Relaxed surfaces of Mg2SeS (P-4m2)

Miller indices refer to the conventional cell with roughly a = 4.1 Å, c = 5.8 Å. A slab's termination, or an adsorbate's site, needn't be the most stable one. Unless it was free, the lattice is the bulk crystal's, which may come from another functional.

A (112) slab (20 Mg, 10 S and 10 Se atoms), relaxed in r2SCAN with the first 14 atoms held:
40
Lattice="5.8065 0 0 0 8.2052 0 0 0 32.8861" pbc="T T F"
Mg 1.452 0.036 13.418
S 2.903 2.035 13.366
Se 2.903 6.138 13.366
Mg 4.355 1.98 15.365
Se 0 4.083 15.417
S 0 8.186 15.417
Mg 4.355 6.187 15.47
Mg 1.452 8.131 17.416
Se 2.903 2.029 17.469
Mg 1.452 4.132 17.521
S 2.903 6.131 17.469
S 0 4.077 19.52
Mg 4.355 6.076 19.468
Se 0 8.18 19.52
Se 0.132 4.133 7.024
S 0.063 8.147 7.194
Mg 4.792 2.006 7.586
Mg 4.643 6.168 7.607
Mg 1.434 4.154 9.215
Mg 1.483 8.125 9.155
Se 2.903 2.053 9.26
S 2.916 6.125 9.297
S 0.016 4.082 11.279
Mg 4.38 6.088 11.293
Se 0.025 8.2 11.296
Mg 4.353 2.09 11.378
Mg 1.448 4.033 13.295
Mg 4.351 2.079 19.591
Mg 1.449 4.022 21.508
Mg 1.477 0.024 21.593
S 2.919 2.031 21.607
Se 2.928 6.117 21.59
Se 0 4.059 23.626
S 0.012 8.193 23.589
Mg 4.337 1.958 23.672
Mg 4.386 6.193 23.731
Mg 1.888 4.106 25.3
Mg 1.74 8.149 25.279
S 2.966 6.17 25.692
Se 3.035 1.98 25.862
